Relaxed structures: P63/mmc Re(0001) on R-3c Ga2O3(01-12)

4 cells of Re(0001) on 1 of Ga2O3(01-12), with [1-100] along [2-1-10]; the film is strained by +4.6% and −3.3% in the plane and −0.3% along its normal. The learned potential PET-MAD placed the film on the substrate, for up to three pairs of terminations. DFT then relaxed up to 6 Å on each side of the interface, with the rest of the substrate held and the rest of the film rigid, and the same atoms of each slab alone.

The interface (20 Ga, 30 O and 24 Re atoms), relaxed in r2SCAN+rVV10:
74
Lattice="4.9855 0 0 0 5.3197 0 0 0 43.2" pbc="T T F"
O 1.763 0.865 6.711
O 0.734 3.525 6.711
Ga 2.32 2.64 7.136
Ga 0.178 5.299 7.136
O 4.029 1.434 7.7
O 3.454 4.095 7.699
Ga 2.539 0.275 8.511
Ga 4.943 2.933 8.511
O 1.713 2.186 8.943
O 0.785 4.846 8.942
O 3.261 0.429 10.296
O 4.22 3.087 10.296
Ga 2.491 2.326 10.668
Ga 0.003 4.985 10.666
O 0.98 1.133 11.425
O 1.513 3.793 11.425
Ga 0 2.605 12.189
Ga 2.493 5.265 12.189
O 3.249 1.842 12.526
O 4.229 4.502 12.526
O 1.736 0.101 13.954
O 0.756 2.76 13.954
Ga 2.493 1.997 14.291
Ga 0 4.657 14.291
O 4.005 0.809 15.056
O 3.473 3.469 15.056
Ga 0 2.281 15.82
Ga 2.493 4.941 15.82
O 1.736 1.518 16.157
O 0.756 4.178 16.157
O 4.229 2.437 17.585
O 3.249 5.097 17.585
Ga 2.493 1.674 17.922
Ga 0 4.333 17.922
O 0.987 0.47 18.705
O 1.522 3.162 18.662
Ga 0.001 1.934 19.435
Ga 2.481 4.624 19.478
O 4.208 3.853 19.747
O 3.25 1.179 19.817
O 0.832 2.188 21.116
O 1.766 4.736 21.323
Ga 0.044 3.957 21.429
Ga 2.475 1.398 21.593
O 4.061 0.087 22.285
O 3.696 2.784 22.328
Ga 2.742 4.282 23.19
Ga 4.859 1.454 23.335
O 1.722 1.207 23.371
O 0.156 3.969 24.394
Re 4.306 0.009 25.641
Re 1.931 1.31 25.579
Re 4.301 2.616 25.648
Re 1.883 3.948 25.551
Re 0.278 1.308 27.717
Re 2.697 5.284 27.726
Re 2.699 2.642 27.762
Re 0.215 3.968 27.773
Re 1.862 1.303 30.037
Re 4.325 2.626 30.021
Re 1.822 3.968 30.023
Re 4.324 5.304 30.023
Re 0.256 1.304 32.198
Re 2.748 2.634 32.198
Re 0.256 3.964 32.198
Re 2.748 5.294 32.198
Re 1.89 1.306 34.454
Re 4.383 2.636 34.454
Re 1.89 3.966 34.454
Re 4.383 5.295 34.454
Re 0.266 1.307 36.564
Re 2.759 2.637 36.564
Re 0.266 3.967 36.564
Re 2.759 5.297 36.564

The slab of R-3c Ga2O3(01-12) alone (20 Ga and 30 O atoms), relaxed in r2SCAN+rVV10:
50
Lattice="4.9855 0 0 0 5.3197 0 0 0 30.24" pbc="T T F"
O 1.763 0.865 6.781
O 0.734 3.525 6.782
Ga 2.32 2.64 7.207
Ga 0.178 5.299 7.206
O 4.029 1.434 7.77
O 3.454 4.095 7.77
Ga 2.539 0.275 8.582
Ga 4.943 2.933 8.582
O 1.713 2.186 9.014
O 0.785 4.846 9.013
O 3.261 0.429 10.367
O 4.22 3.087 10.366
Ga 2.491 2.326 10.738
Ga 0.003 4.985 10.736
O 0.98 1.133 11.495
O 1.513 3.793 11.495
Ga 0 2.605 12.259
Ga 2.493 5.265 12.259
O 3.249 1.842 12.597
O 4.229 4.502 12.597
O 1.736 0.101 14.024
O 0.756 2.76 14.024
Ga 2.493 1.997 14.362
Ga 0 4.657 14.362
O 4.005 0.809 15.126
O 3.473 3.469 15.126
Ga 0 2.281 15.89
Ga 2.493 4.941 15.89
O 1.736 1.518 16.228
O 0.756 4.178 16.228
O 4.229 2.437 17.655
O 3.249 5.097 17.655
Ga 2.493 1.674 17.993
Ga 0 4.333 17.993
O 0.981 0.482 18.733
O 1.511 3.142 18.733
Ga 0.001 1.947 19.499
Ga 2.491 4.607 19.499
O 3.257 1.19 19.879
O 4.22 3.85 19.878
O 0.779 2.078 21.22
O 1.713 4.739 21.22
Ga 2.532 1.343 21.66
Ga 4.946 4.003 21.66
O 4.02 0.176 22.471
O 3.457 2.837 22.472
Ga 0.166 1.645 23.031
Ga 2.326 4.305 23.031
O 1.748 0.757 23.444
O 0.743 3.417 23.443

The strained slab of P63/mmc Re(0001) alone (24 Re atoms), relaxed in r2SCAN+rVV10:
24
Lattice="4.9855 0 0 0 5.3197 0 0 0 24" pbc="T T F"
Re 1.857 1.284 6.529
Re 4.35 2.614 6.529
Re 1.857 3.944 6.529
Re 4.35 5.274 6.529
Re 0.249 1.284 8.627
Re 2.742 2.614 8.627
Re 0.249 3.944 8.627
Re 2.742 5.274 8.627
Re 1.848 1.284 10.926
Re 4.34 2.614 10.926
Re 1.848 3.944 10.926
Re 4.341 5.274 10.926
Re 0.271 1.283 13.099
Re 2.763 2.613 13.099
Re 0.271 3.943 13.099
Re 2.763 5.273 13.099
Re 1.905 1.285 15.354
Re 4.398 2.615 15.354
Re 1.905 3.945 15.354
Re 4.398 5.274 15.354
Re 0.281 1.286 17.464
Re 2.774 2.616 17.464
Re 0.281 3.946 17.464
Re 2.774 5.276 17.464
